Relaxed structures: amorphous SiO2/HfO2 with an oxide layer of 50% Ba and 50% Sn

Each slab has the added oxide between SiO2 below and HfO2 above. Learned potentials melted, quenched and relaxed it. DFT then relaxed only its middle, for up to 12 steps.

A slab (Ba4Hf24O108Si24Sn4), relaxed in r2SCAN:
164
Lattice="10.5 0 0 0 10.5 0 0 0 29" pbc="T T F"
O 8.869 8.301 5.102
O 10.175 5.834 5.223
O 6.502 7.397 5.349
O 0.759 0.532 5.359
O 0.396 3.266 5.405
O 6.655 10.052 5.352
O 6.299 2.237 5.488
O 8.28 4 5.503
O 0.887 8.255 5.664
Si 7.415 8.677 5.746
Si 10.03 7.358 5.79
Si 9.808 4.388 5.898
O 5.803 4.938 5.901
Si 6.811 3.659 6.095
Si 0.844 1.93 6.21
Si 6.358 0.833 6.333
Si 0.954 9.727 6.345
Si 6.037 6.415 6.544
O 2.39 1.992 6.773
O 4.859 0.7 7.049
O 2.43 9.941 7.013
O 7.738 0.859 7.232
O 4.779 7.23 7.186
O 10.222 1.77 7.41
O 9.678 7.114 7.353
O 7.6 8.695 7.389
O 10.159 9.803 7.367
Si 3.263 0.778 7.484
O 9.866 4.404 7.512
O 6.827 3.411 7.691
O 7.197 6.24 7.703
Si 9.21 0.554 7.879
Si 8.287 7.394 8.121
O 2.878 5.903 8.254
O 4.265 3.652 8.51
Si 3.914 7.117 8.529
O 1.53 3.735 8.916
Si 5.868 3.704 8.983
Si 2.953 4.474 9.021
O 3.296 0.868 9.143
Si 10.415 4.132 9.061
O 2.898 8.212 9.205
O 8.921 0.361 9.412
O 5.105 7.126 9.646
O 7.958 7.322 9.685
O 6.428 4.975 9.875
O 6.082 2.53 10.03
O 9.732 2.823 9.954
O 10.171 5.321 10.059
Si 6.535 6.573 10.134
O 3.472 4.832 10.508
Si 9.253 1.41 10.581
Si 2.312 8.397 10.719
Si 3.603 0.693 10.758
O 0.704 8.666 10.77
O 5.204 0.507 11.136
O 2.958 9.785 11.287
Si 6.286 1.711 11.39
O 10.381 0.641 11.453
O 7.913 1.5 11.496
O 3.025 1.972 11.624
O 2.596 7.051 11.638
O 8.674 9.141 11.567
O 6.649 7.06 11.683
Si 10.254 9.539 11.761
Si 3.129 5.526 11.903
Si 7.748 8.05 12.347
Ba 9.738 4.665 12.42
O 2.019 4.45 12.522
O 5.981 2.345 12.831
Si 2.455 2.847 12.945
O 4.394 5.507 12.911
O 8.858 7.101 13.059
O 0.185 9.322 13.317
O 6.95 8.92 13.486
O 1.201 2.171 13.627
Sn 5.431 3.975 13.826
O 7.355 4.62 13.794
O 3.639 3.07 14.056
O 3.503 8.59 14.44
Sn 9.629 8.136 14.588
Sn 5.388 8.276 14.573
Ba 1.802 0.156 15.055
O 0.494 6.788 15.095
O 5.69 6.44 15.22
Ba 7.381 0.919 15.437
Ba 3.022 6.114 15.516
Sn 7.36 5.343 15.691
O 5.909 3.717 15.818
O 8.46 7.04 15.832
O 9.421 9.685 15.826
O 5.896 9.446 16.054
O 9.179 4.507 16.385
Hf 10.25 6.282 16.912
O 1.284 5.145 17.241
O 0.663 7.999 17.506
O 3.872 7.761 17.644
O 7.468 2.389 17.729
O 7.078 5.163 17.717
O 3.881 2.499 17.812
O 4.025 5.015 17.793
Hf 9.44 9.227 17.934
O 7.514 10.102 17.915
O 3.848 10.269 17.923
O 0.666 10.447 17.866
O 0.461 2.744 18.03
Hf 5.598 3.658 18.05
Hf 5.505 9.079 18.013
Hf 9.11 3.497 18.219
Hf 2.309 3.761 18.337
O 8.859 7.324 18.42
Hf 2.272 8.863 18.422
O 5.894 7.474 19.209
Hf 7.42 0.997 19.426
Hf 3.943 1.132 19.447
Hf 7.475 6.21 19.435
Hf 3.992 6.337 19.401
Hf 0.534 1.161 19.48
O 5.736 2.202 19.535
O 9.153 2.055 19.671
O 9.027 4.821 19.676
O 2.251 2.238 19.754
O 5.761 4.898 19.832
O 2.502 7.578 19.801
O 9.35 10.052 19.793
O 5.7 10.178 19.801
O 2.535 4.88 19.894
O 2.239 10.252 19.92
O 0.522 0.817 21.531
O 4.026 0.812 21.53
O 7.53 0.816 21.535
O 0.526 6.067 21.543
O 4.028 6.062 21.54
O 7.533 6.065 21.539
O 0.529 3.54 21.739
O 4.025 3.536 21.729
O 7.531 3.539 21.734
O 0.53 8.787 21.731
O 4.031 8.785 21.725
O 7.534 8.788 21.728
Hf 2.279 4.654 22.026
Hf 5.778 4.653 22.02
Hf 9.28 4.656 22.027
Hf 2.28 9.902 22.01
Hf 5.782 9.903 22.014
Hf 9.281 9.907 22.017
Hf 0.527 2.065 23.121
Hf 4.026 2.065 23.116
Hf 7.528 2.067 23.121
Hf 0.531 7.321 23.126
Hf 4.032 7.319 23.12
Hf 7.533 7.319 23.121
O 2.276 0.771 23.482
O 5.777 0.772 23.487
O 9.278 0.774 23.491
O 5.775 3.213 23.544
O 2.28 6.026 23.497
O 5.783 6.023 23.491
O 9.28 6.026 23.501
O 2.283 8.468 23.544
O 5.781 8.465 23.542
O 9.281 8.47 23.548
O 2.28 3.213 23.553
O 9.277 3.216 23.553

A slab (Ba4Hf24O108Si24Sn4), relaxed in r2SCAN:
164
Lattice="10.5 0 0 0 10.5 0 0 0 29" pbc="T T F"
O 4.819 0.511 5.147
O 2.461 5.691 5.311
O 5.513 8.206 5.299
O 1.726 8.403 5.414
O 7.354 10.024 5.415
O 10.147 10.12 5.387
O 2.208 0.648 5.475
O 3.628 3.132 5.501
O 5.112 5.533 5.487
O 7.657 6.452 5.452
O 10.402 6.494 5.681
Si 5.764 9.775 5.742
Si 3.611 1.467 5.823
Si 3.704 4.766 5.913
Si 6.106 6.777 5.891
Si 1.471 6.856 5.948
Si 1.202 9.896 5.894
Si 8.765 9.824 6.231
Si 8.962 6.721 6.423
O 8.879 8.307 6.828
O 5.441 9.821 7.349
O 8.666 0.412 7.421
O 3.866 1.414 7.424
O 3.632 4.993 7.534
O 6.324 6.992 7.496
O 1.096 9.805 7.498
O 8.414 3.063 7.569
O 1.766 6.825 7.557
O 8.94 5.704 7.702
Si 5.03 0.634 8.241
Si 7.987 1.631 8.218
O 6.371 1.542 8.291
Si 3.048 6.274 8.379
Si 8.961 4.293 8.499
O 4.09 7.516 8.577
O 0.04 3.918 8.86
Si 5.647 7.173 8.952
Si 0.998 9.732 9.103
O 0.155 0.476 9.669
O 7.814 4.293 9.69
O 2.259 5.642 9.677
O 5.647 5.711 9.659
O 0.457 8.321 9.697
O 2.459 10.031 9.696
O 4.878 0.283 9.763
O 8.388 1.613 9.799
O 2.531 3.146 9.902
Si 1.335 4.273 9.851
O 6.151 8.291 10.008
Si 6.4 4.554 10.483
Si 9.368 0.623 10.641
O 5.239 3.344 10.644
O 8.6 9.679 10.741
Si 3.623 10.445 10.683
Si 3.685 2.917 11.042
O 8.813 6.41 11.19
Sn 9.694 8.148 11.214
O 0.68 4.405 11.304
O 3.465 1.349 11.502
O 3.998 9.129 11.528
Si 5.539 8.396 11.556
O 6.89 4.83 12.028
O 9.684 1.185 12.091
O 5.328 6.972 12.15
O 3.316 3.798 12.367
Si 8.234 5.667 12.545
O 6.287 9.448 12.548
Si 0.221 4.466 12.838
O 9.114 4.268 12.925
Ba 2.984 6.897 12.882
O 0.171 8.483 12.858
Ba 7.463 1.981 13.056
O 0.614 5.869 13.463
O 1.018 3.288 13.664
Si 2.667 3.427 13.829
O 8.412 6.655 13.787
Ba 0.759 0.304 14.083
Si 5.766 9.566 14.133
O 5.399 0.659 14.275
O 3.129 2.033 14.409
Sn 10.239 7.376 14.64
O 4.485 8.663 14.569
O 3.021 4.688 14.768
O 1.784 7.933 15.008
O 7.063 9.154 14.981
O 8.938 1.366 15.133
O 9.792 9.116 15.542
Hf 4.375 1.415 15.913
Sn 8.229 10.279 16.069
O 10.234 6.145 16.229
Hf 3.224 8.433 16.207
O 3.139 10.436 16.324
O 5.269 3.311 16.35
Ba 10.089 3.379 16.578
O 6.225 0.603 16.709
Hf 3.662 4.58 16.674
O 4.364 6.609 16.743
O 2.795 2.666 17.139
O 2.099 5.256 17.827
O 1.803 8.073 17.806
O 8.025 2.403 18.039
O 6.996 5.249 17.995
Sn 0.479 6.495 18.038
O 8.58 10.308 18.031
O 6.808 8.479 18.07
O 4.284 9.016 18.245
Hf 6.213 3.18 18.264
Hf 5.69 6.834 18.34
Hf 5.808 10.31 18.444
O 4.58 4.57 18.614
O 4.779 1.613 18.669
O 0.378 1.794 18.652
O 9.981 4.783 18.759
Hf 2.37 1.796 18.971
O 9.432 7.211 19.063
Hf 9.13 1.285 19.461
Hf 2.8 8.542 19.535
Hf 8.277 5.295 19.589
Hf 8.372 8.79 19.575
Hf 3.022 5.236 19.684
O 4.223 6.94 19.72
O 2.226 10.436 19.845
O 2.12 3.431 20.044
O 1.654 6.815 20.037
O 7.056 3.633 20.091
O 7.069 6.936 20.083
O 6.963 10.425 20.07
O 9.752 10.11 20.163
O 3.029 1.663 21.704
O 8.282 1.664 21.722
O 3.025 5.162 21.704
O 8.277 5.167 21.722
O 3.031 8.677 21.706
O 8.286 8.674 21.723
O 0.5 1.664 21.909
O 5.756 1.666 21.915
O 0.497 5.163 21.905
O 5.751 5.168 21.908
O 0.503 8.665 21.91
O 5.757 8.669 21.914
Hf 1.613 3.414 22.188
Hf 6.867 3.416 22.204
Hf 1.612 6.915 22.187
Hf 6.866 6.917 22.205
Hf 1.617 10.416 22.191
Hf 6.871 10.417 22.208
Hf 4.276 1.665 23.295
Hf 9.534 1.661 23.305
Hf 4.275 5.165 23.293
Hf 9.531 5.162 23.304
Hf 4.279 8.669 23.293
Hf 9.536 8.664 23.305
O 0.179 3.413 23.723
O 2.982 3.417 23.662
O 5.422 3.418 23.723
O 8.236 3.415 23.678
O 0.179 6.91 23.721
O 2.983 6.918 23.656
O 5.421 6.916 23.724
O 8.237 6.916 23.679
O 0.183 10.413 23.726
O 2.986 10.421 23.666
O 5.426 10.416 23.727
O 8.24 10.416 23.684

A slab (Ba4Hf24O108Si24Sn4), relaxed in r2SCAN:
164
Lattice="10.5 0 0 0 10.5 0 0 0 30" pbc="T T F"
O 3.032 5.545 5.486
O 1.016 7.548 5.521
O 3.666 2.724 5.563
O 10.329 9.98 5.711
O 8.821 7.913 5.787
O 4.324 0.111 5.947
O 6.169 8.656 5.911
O 1.853 0.997 6.094
O 3.54 8.05 6.149
O 9.912 2.078 6.207
O 6.963 6.157 6.151
Si 2.386 6.914 6.168
Si 10.304 8.427 6.189
Si 3.625 4.202 6.252
Si 3.38 1.358 6.415
Si 0.332 0.782 6.53
Si 7.364 7.682 6.455
Si 4.714 9.126 6.492
O 7.902 3.769 6.639
O 5.187 4.408 6.62
O 10.488 4.592 6.931
Si 6.7 4.818 6.997
Si 9.413 3.357 7.075
O 2.556 3.998 7.476
O 1.871 6.428 7.652
O 10.494 8.426 7.82
Si 1.29 4.928 7.888
O 3.558 1.579 8.021
O 0.295 0.471 8.133
O 7.48 7.823 8.054
O 4.841 9.188 8.094
O 9.469 2.91 8.636
O 6.757 5.049 8.608
Si 10.331 9.633 8.909
O 4.723 3.605 9.236
Si 4.114 2.106 9.433
O 0.908 4.508 9.396
O 8.778 9.796 9.377
Si 7.74 8.509 9.486
Si 4.96 9.777 9.595
O 5.179 0.894 9.801
Si 10.288 3.458 9.944
Si 5.865 4.588 9.889
O 0.86 9.201 10.042
O 6.36 9.111 10.134
O 3.573 9.377 10.337
O 8.53 7.479 10.444
O 2.943 2.138 10.524
O 5.526 6.016 10.619
O 0.376 2.147 10.749
O 9.346 4.226 11.001
Si 2.107 9.31 11.044
O 6.44 3.672 11.111
Si 1.771 1.759 11.571
O 1.801 0.166 11.859
Si 5.785 6.612 12.138
Si 8.615 7.595 12.093
O 2.036 8.051 12.052
Ba 8.387 0.93 12.289
O 0.979 4.896 12.401
O 4.56 7.588 12.436
Si 9.879 4.743 12.489
O 7.038 7.551 12.45
O 4.165 3.639 12.562
Si 5.761 3.792 12.635
O 9.313 6.266 12.729
O 9.255 8.942 12.65
O 1.784 2.369 13.039
O 5.94 5.345 13.13
Si 3.151 7.643 13.181
O 6.619 2.75 13.498
Sn 2.492 4.246 13.497
O 9.391 3.645 13.558
O 2.838 6.273 13.937
O 3.082 8.897 14.206
O 8.616 1.141 14.816
Ba 0.255 8.434 14.819
Sn 8.02 3.083 14.99
O 7.53 4.959 15.286
O 2.625 3.882 15.372
O 4.006 0.357 15.735
Si 3.676 9.266 15.726
Ba 1.59 1.669 15.923
O 4.917 8.356 16.114
Ba 4.505 5.622 16.239
O 6.644 2.33 16.385
O 2.366 8.914 16.635
O 9.373 2.904 16.692
Hf 8.342 0.802 16.832
Sn 8.271 5.902 16.768
O 9.61 7.272 16.768
O 9.736 9.931 16.826
O 6.624 10.267 17.032
O 6.721 6.957 17.086
Hf 5.17 1.263 17.198
O 3.462 2.236 17.637
Hf 5.973 8.47 18.033
O 8.224 4.858 18.432
O 4.266 7.312 18.433
Hf 9.9 8.527 18.439
O 1.055 7.275 18.5
O 4.277 9.925 18.493
O 0.892 4.564 18.596
Hf 9.673 3.351 18.711
O 4.088 4.678 18.654
Sn 2.662 8.498 18.721
O 8.569 1.574 18.833
O 1.024 9.778 18.756
O 0.753 2.076 18.948
O 7.933 9.165 18.869
Hf 2.58 3.377 19.052
O 5.876 1.416 19.206
O 6.318 7.085 19.79
O 9.51 7.028 19.95
Hf 7.78 0.22 20.12
Hf 0.919 5.994 20.109
Hf 4.472 5.968 20.097
Hf 4.429 0.522 20.235
Hf 1.09 0.574 20.241
Hf 7.789 5.82 20.246
O 2.856 1.822 20.348
O 2.676 7.076 20.363
O 9.567 4.367 20.602
O 2.699 9.784 20.645
O 9.691 10.13 20.628
O 2.534 4.576 20.715
O 6.147 4.684 20.717
O 6.063 9.824 20.734
O 0.883 0.506 22.322
O 4.391 0.508 22.317
O 7.893 0.502 22.326
O 0.88 5.754 22.323
O 4.389 5.753 22.319
O 7.885 5.752 22.322
O 0.884 3.229 22.511
O 4.387 3.232 22.512
O 7.884 3.225 22.512
O 0.888 8.481 22.514
O 4.392 8.483 22.502
O 7.894 8.478 22.514
Hf 2.635 4.349 22.804
Hf 6.138 4.35 22.806
Hf 9.633 4.348 22.804
Hf 2.641 9.601 22.8
Hf 6.144 9.601 22.801
Hf 9.641 9.601 22.812
Hf 0.886 1.765 23.903
Hf 4.388 1.766 23.901
Hf 7.886 1.764 23.907
Hf 0.885 7.015 23.903
Hf 4.388 7.018 23.896
Hf 7.887 7.013 23.904
O 2.642 0.477 24.268
O 6.138 0.477 24.27
O 9.641 0.476 24.283
O 2.635 2.917 24.331
O 6.136 2.918 24.336
O 9.635 2.916 24.332
O 2.636 5.729 24.268
O 6.138 5.727 24.275
O 9.635 5.724 24.275
O 2.641 8.168 24.325
O 6.136 8.169 24.326
O 9.638 8.166 24.339

A slab (Ba4Hf24O108Si24Sn4), relaxed in r2SCAN:
164
Lattice="10.5 0 0 0 10.5 0 0 0 30" pbc="T T F"
O 9.397 2.346 5.487
O 0.727 4.237 5.521
O 8.346 4.826 5.494
Si 9.644 3.925 5.889
O 1.41 1.772 5.957
O 10.32 10.194 5.978
O 6.551 6.678 6.101
O 3.377 3.662 6.165
Si 10.37 1.303 6.273
Si 1.814 3.294 6.367
O 2.364 9.515 6.482
Si 7.235 5.285 6.611
O 4.699 8.564 6.706
O 6.019 4.172 6.756
Si 0.819 9.331 6.933
O 4.219 6.012 7.026
Si 4.443 4.417 7.148
Si 5.361 7.169 7.093
O 0.429 7.787 7.261
O 9.6 4.135 7.476
Si 3.451 9.07 7.61
O 9.992 1.498 7.855
O 1.483 3.366 7.965
O 7.773 5.666 8.12
O 2.749 7.837 8.448
O 0.869 9.965 8.433
Si 0.24 4.218 8.595
Si 1.226 7.245 8.61
O 5.928 7.349 8.621
O 4.053 10.207 8.613
O 4.112 3.984 8.673
O 0.948 5.666 8.706
Si 10.428 0.563 9.108
Si 6.934 6.249 9.343
O 10.04 3.679 9.932
O 9.208 0.113 10.009
O 6.162 4.976 9.951
Si 4.798 4.088 10.145
O 0.892 7.878 10.101
O 0.881 1.47 10.162
Si 4.104 9.918 10.29
Ba 7.451 2.066 10.425
O 8.091 6.721 10.35
O 5.158 2.688 10.734
O 3.484 8.457 10.722
O 5.652 9.894 10.75
Si 0.454 2.795 10.972
O 3.869 5.053 11.074
O 3.317 0.413 11.33
Si 2.027 7.999 11.271
O 1.606 3.82 11.378
Si 2.533 5.026 11.932
O 7.63 8.592 11.895
O 1.976 6.548 11.974
Si 8.053 7.01 11.958
O 9.867 2.471 12.139
Si 6.427 9.644 12.176
O 6.794 6.052 12.414
O 1.691 9.167 12.397
O 7.11 0.526 12.6
Ba 9.637 10.041 12.612
Si 2.593 0.062 12.751
O 9.349 6.936 12.865
O 1.472 1.166 13.18
O 5.579 8.829 13.314
O 8.017 3.502 13.513
O 2.692 4.698 13.485
Si 9.498 2.917 13.69
O 5.1 3.538 13.845
Sn 6.572 4.86 13.888
O 3.536 10.453 14.038
O 0.193 3.775 14.4
O 9.635 1.556 14.611
Si 3.728 4.107 14.559
Si 6.155 8.514 14.825
Sn 1.233 2.036 15
O 6.739 6.936 14.966
Ba 6.685 1.466 15.109
Ba 0.029 6.545 15.172
O 7.303 9.512 15.215
O 4.331 5.425 15.3
O 2.964 2.942 15.364
O 7.02 4.594 15.798
O 2.208 8.285 15.759
O 4.794 8.419 15.76
Sn 3.335 9.954 15.986
O 1.659 0.663 16.407
Si 6.936 6.104 16.401
Sn 3.499 6.876 16.382
O 4.877 0.543 16.636
O 1.886 5.711 16.73
O 8.348 6.457 17.071
O 5.673 6.507 17.327
O 3.243 9.599 18.176
O 6.96 1.695 18.433
O 10.426 4.372 18.397
O 10.321 1.648 18.472
O 3.428 6.943 18.47
O 6.974 9.633 18.489
O 10.297 9.659 18.456
Hf 5.172 0.437 18.629
O 3.35 1.578 18.635
O 3.477 4.4 18.562
O 10.487 6.877 18.65
Hf 1.562 0.431 18.67
O 6.925 4.668 18.674
Hf 1.639 5.552 18.742
Hf 8.848 5.555 18.845
Hf 8.647 0.347 18.895
Hf 5.073 5.504 19.013
Hf 3.396 2.971 20.044
Hf 6.926 3.033 20.021
Hf 10.43 2.99 19.998
Hf 10.424 8.327 20.004
Hf 3.325 8.351 19.953
Hf 6.878 8.446 20.12
O 5.046 9.448 20.126
O 1.642 4.113 20.246
O 1.649 9.466 20.17
O 8.724 4.109 20.316
O 8.44 6.938 20.308
O 1.572 1.594 20.443
O 5.228 1.613 20.421
O 5.17 4.082 20.436
O 5.284 6.936 20.417
O 8.653 9.463 20.402
O 8.627 1.606 20.482
O 1.751 6.907 20.463
O 3.404 2.779 22.131
O 6.904 2.781 22.131
O 10.398 2.783 22.133
O 3.403 8.031 22.143
O 6.905 8.033 22.144
O 10.396 8.034 22.145
O 3.405 0.252 22.328
O 6.906 0.253 22.331
O 10.405 0.254 22.331
O 3.406 5.505 22.334
O 6.907 5.506 22.336
O 10.406 5.507 22.338
Hf 1.655 1.368 22.614
Hf 5.157 1.367 22.614
Hf 8.655 1.371 22.617
Hf 1.656 6.62 22.628
Hf 5.158 6.619 22.628
Hf 8.655 6.623 22.631
Hf 3.406 4.03 23.717
Hf 6.907 4.03 23.719
Hf 10.406 4.031 23.72
Hf 3.405 9.286 23.723
Hf 6.906 9.285 23.726
Hf 10.404 9.287 23.727
O 1.655 2.737 24.085
O 5.155 2.736 24.086
O 8.654 2.738 24.091
O 5.156 5.177 24.15
O 1.653 7.991 24.098
O 5.154 7.99 24.1
O 8.653 7.991 24.106
O 1.657 10.433 24.145
O 5.154 10.433 24.146
O 8.656 10.434 24.148
O 1.659 5.178 24.151
O 8.657 5.179 24.152

A slab (Ba4Hf24O108Si24Sn4), relaxed in r2SCAN:
164
Lattice="10.5 0 0 0 10.5 0 0 0 29" pbc="T T F"
O 9.19 0.723 5.035
O 6.332 1.3 5.014
O 3.861 0.31 5.178
O 1.359 10.039 5.261
O 3.289 8.157 5.441
O 3.444 5.372 5.594
Si 7.74 1.018 5.789
Si 2.856 9.693 5.824
Si 10.483 0.13 5.906
Si 4.929 1.329 5.868
O 4.402 2.863 5.948
Si 3.821 6.833 6.22
O 5.456 6.79 6.238
Si 3.469 4.04 6.544
O 7.414 4.981 6.507
O 1.947 3.514 6.593
O 8.003 7.577 6.604
O 7.447 10.14 6.571
O 9.841 3.925 6.742
O 0.426 1.409 6.776
O 7.867 2.301 6.775
O 9.927 9.384 6.78
Si 6.879 6.454 6.932
Si 0.567 2.962 7.168
Si 8.284 3.799 7.203
Si 8.409 9.022 7.209
O 5.157 0.792 7.402
O 3.045 9.826 7.454
O 3.082 6.84 7.699
O 3.98 4.497 8.049
O 5.314 8.679 8.222
Si 4.472 10.071 8.227
O 6.716 6.516 8.552
O 0.556 2.949 8.786
O 8.104 3.951 8.795
O 8.279 9.181 8.801
Si 3.279 5.779 8.861
Si 5.643 7.461 9.334
O 1.965 0.991 9.604
O 0.009 8.003 9.565
O 1.924 6.123 9.715
O 4.332 0.016 9.767
O 4.495 6.293 9.816
Si 1.503 2.485 10.046
O 2.425 8.85 10.095
Si 9.249 8.904 10.094
Si 1.409 7.601 10.246
Si 7.636 3.524 10.287
Si 2.829 10.408 10.444
O 2.781 3.44 10.459
O 6.026 3.533 10.552
O 9.796 10.375 10.558
O 8.228 2.035 10.666
O 6.051 8.015 10.768
O 0.377 2.252 11.239
O 8.475 4.597 11.203
Si 9.55 1.29 11.302
O 8.609 8.132 11.333
Sn 4.388 4.313 11.522
O 1.236 7.44 11.864
O 2.937 0.295 11.961
Sn 7.146 7.039 12.151
Ba 5.547 0.709 12.433
O 0.385 5.049 12.548
O 3.015 5.5 12.452
Si 9.269 4.764 12.619
O 5.774 5.534 12.581
Si 1.59 6.142 12.787
O 9.249 0.959 12.859
O 4.43 3.304 13.245
O 8.547 6.057 13.238
O 9.184 3.439 13.517
O 6.853 8.08 13.765
Ba 2.02 9.472 13.87
O 6.999 1.917 13.981
Si 8.552 1.979 13.988
O 4.601 9.45 14.039
O 1.586 6.706 14.32
Sn 5.074 4.793 14.482
Ba 1.324 3.309 14.646
Si 5.556 8.387 14.711
O 4.748 6.9 14.933
O 1.282 0.854 15.328
O 9.325 1.657 15.384
O 3.341 4.73 15.618
Ba 8.877 7.066 15.619
O 6.401 4.482 15.844
Sn 2.91 6.692 15.916
O 10.183 4.773 16.016
Si 10.39 0.621 16.069
O 6.317 8.825 16.074
O 2.827 8.635 16.249
O 9.858 9.594 16.239
O 1.938 6.111 17.568
O 10.487 1.015 17.665
O 8.078 5.519 17.722
Hf 9.775 4.225 17.777
Hf 6.414 4.26 17.837
O 4.596 2.948 17.913
O 8.114 2.973 17.884
O 1.228 3.324 17.919
O 4.683 5.449 17.867
O 4.697 7.976 18.008
O 8.285 8.095 17.985
Hf 6.436 9.13 18.02
Hf 3 4.323 18.239
Hf 3.116 9.283 18.157
O 1.123 8.669 18.299
Hf 9.757 9.549 18.42
O 4.981 10.489 18.437
O 7.818 0.073 18.472
O 2.631 0.586 18.977
O 10.131 5.712 19.179
Hf 4.508 1.668 19.41
Hf 1.031 1.766 19.375
Hf 8.227 6.684 19.443
Hf 1.24 6.953 19.429
Hf 8.284 1.721 19.474
Hf 4.756 6.659 19.521
O 6.482 5.487 19.635
O 2.917 5.604 19.804
O 9.991 0.416 19.919
O 6.389 2.534 19.868
O 2.889 2.931 19.915
O 9.886 3.013 19.876
O 6.471 8.092 19.883
O 3.023 8.183 19.913
O 9.861 8.091 19.985
O 1.175 1.727 21.579
O 4.671 1.728 21.581
O 8.174 1.727 21.58
O 1.175 6.978 21.584
O 4.673 6.977 21.585
O 8.171 6.979 21.584
O 1.172 4.249 21.772
O 4.673 4.249 21.777
O 8.174 4.249 21.775
O 1.173 9.498 21.775
O 4.676 9.501 21.774
O 8.172 9.499 21.778
Hf 2.922 3.131 22.065
Hf 6.423 3.132 22.065
Hf 9.923 3.131 22.065
Hf 2.924 8.382 22.068
Hf 6.422 8.38 22.071
Hf 9.923 8.381 22.069
Hf 1.174 0.466 23.161
Hf 4.675 0.466 23.162
Hf 8.174 0.464 23.163
Hf 1.173 5.714 23.163
Hf 4.672 5.715 23.166
Hf 8.173 5.715 23.164
O 6.424 1.749 23.532
O 2.922 1.755 23.537
O 9.923 1.751 23.534
O 2.923 7.005 23.54
O 6.42 7 23.54
O 9.923 7.002 23.538
O 2.92 4.564 23.591
O 6.424 4.56 23.594
O 9.924 4.562 23.592
O 2.924 9.815 23.59
O 6.422 9.809 23.599
O 9.924 9.811 23.595

A slab (Ba4Hf24O108Si24Sn4), relaxed in r2SCAN:
164
Lattice="10.5 0 0 0 10.5 0 0 0 30" pbc="T T F"
O 3.067 4.83 5.465
O 4.667 7.1 5.533
O 5.625 4.54 5.585
O 2.52 8.545 5.66
O 5.421 1.825 5.846
O 1.335 2.779 5.875
O 0.708 10.421 5.918
Si 4.436 5.567 5.979
O 0.04 7.7 5.995
O 4.965 9.688 5.978
O 9.241 5.176 6.106
O 7.597 3.036 6.344
Si 4.02 8.399 6.269
O 3.071 0.876 6.366
Si 5.995 3.208 6.45
Si 1.106 8.886 6.378
Si 1.522 1.25 6.48
Si 2.011 4.146 6.507
Si 4.64 0.647 6.612
Si 10.241 6.297 6.773
O 1.077 5.396 6.961
Si 8.636 4.002 7.075
O 4.352 5.691 7.6
O 9.753 3.099 7.816
O 2.792 3.655 7.86
O 3.855 8.33 7.899
O 1.115 1.322 8.025
O 5.402 3.393 7.974
O 1.316 8.785 8.004
O 5.012 0.699 8.196
O 7.817 4.798 8.231
O 9.558 6.74 8.192
Si 4.153 4.334 8.459
Si 10.461 2.067 8.834
Si 2.661 8.774 8.921
Si 8.626 5.834 9.161
O 9.55 0.891 9.499
Si 4.604 0.474 9.737
O 3.186 10.151 9.664
O 0.693 2.784 10.115
O 4.081 4.448 10.054
O 7.406 6.425 10.107
O 2.206 7.771 10.099
O 9.599 5.05 10.159
O 4.598 1.93 10.46
O 5.694 10.118 10.58
Si 9.691 0.136 10.945
O 0.249 9.398 10.986
Si 4.865 3.412 11.056
O 6.394 4.015 11.076
Si 1.176 8.084 11.322
O 8.241 10.064 11.291
Si 6.929 5.532 11.403
O 0.263 6.766 11.565
Si 0.562 2.669 11.726
Si 9.833 5.442 11.732
Si 6.72 10.043 11.83
O 10.147 1.323 12.014
O 10.477 4.07 12.322
O 8.283 5.41 12.307
O 5.822 6.203 12.366
O 1.922 2.417 12.568
O 4.344 3.44 12.573
O 2.134 8.401 12.564
O 6.551 8.649 12.63
O 6.52 0.685 12.96
Si 2.964 3.352 13.437
Si 5.899 7.426 13.453
O 2.399 4.844 13.604
O 9.884 6.553 13.912
O 4.402 7.787 13.945
Si 2.899 8.466 13.988
O 2.98 10.03 14.396
Sn 1.026 5.757 14.748
O 6.91 7.056 14.687
Sn 7.168 0.172 14.79
O 8.786 9.486 14.783
O 3.296 2.583 14.863
Ba 7.612 4.135 14.866
O 1.993 7.589 15.012
O 10.496 3.989 15.234
O 8.096 1.753 15.302
Sn 8.841 7.565 15.328
Ba 0.163 1.104 15.441
Sn 3.8 0.706 15.823
O 5.534 10.175 15.758
O 5.349 4.793 15.996
O 2.169 5.2 16.347
O 10.127 6.416 16.514
Hf 3.799 3.978 16.759
O 2.245 0.352 16.971
O 4.732 2.06 17.101
Hf 0.431 4.138 17.172
O 8.112 7.894 17.172
O 1.968 2.887 17.432
Ba 5.811 6.897 17.511
O 9.625 2.711 17.613
Ba 2.2 7.471 17.717
O 3.891 5.098 18.45
Hf 9.267 7.004 18.606
O 0.192 8.472 18.551
O 0.261 5.486 18.726
O 7.684 5.645 18.684
O 3.982 0.053 18.805
O 7.373 0.274 18.783
Hf 2.286 1.437 18.903
Hf 5.588 1.415 18.938
O 0.334 0.692 18.991
Hf 8.934 1.685 19.201
O 7.02 2.816 19.297
O 4.127 2.538 19.716
O 1.74 3.162 19.988
O 5.612 8.433 19.97
O 8.832 8.304 20.157
O 2.234 8.455 20.169
Hf 0.4 9.55 20.233
Hf 3.719 4.403 20.328
Hf 7.503 4.531 20.312
O 9.269 3.204 20.42
Hf 7.291 9.511 20.412
Hf 0.399 4.499 20.502
Hf 3.896 9.445 20.468
O 2.175 0.398 20.808
O 5.598 5.197 20.791
O 9.073 0.336 20.851
O 5.652 0.434 20.862
O 2.145 5.582 20.91
O 9.155 5.71 20.886
O 0.378 4.433 22.516
O 3.876 4.431 22.518
O 7.375 4.433 22.516
O 0.377 9.683 22.515
O 3.876 9.682 22.516
O 7.377 9.683 22.513
O 0.378 1.71 22.709
O 3.878 1.709 22.71
O 7.377 1.709 22.709
O 0.378 6.96 22.71
O 3.877 6.958 22.713
O 7.378 6.959 22.709
Hf 2.127 0.597 23
Hf 5.627 0.596 22.998
Hf 9.128 0.597 22.998
Hf 2.127 5.846 23.002
Hf 5.627 5.845 23.001
Hf 9.128 5.846 23
Hf 0.378 3.181 24.099
Hf 3.878 3.181 24.1
Hf 7.377 3.181 24.099
Hf 0.378 8.433 24.099
Hf 3.878 8.432 24.1
Hf 7.378 8.432 24.097
O 2.128 2.034 24.524
O 5.628 2.036 24.524
O 9.127 2.034 24.523
O 2.125 4.476 24.476
O 5.627 4.477 24.475
O 9.127 4.475 24.473
O 2.127 7.285 24.525
O 5.629 7.287 24.523
O 9.128 7.285 24.524
O 2.125 9.727 24.473
O 5.628 9.727 24.472
O 9.126 9.726 24.47
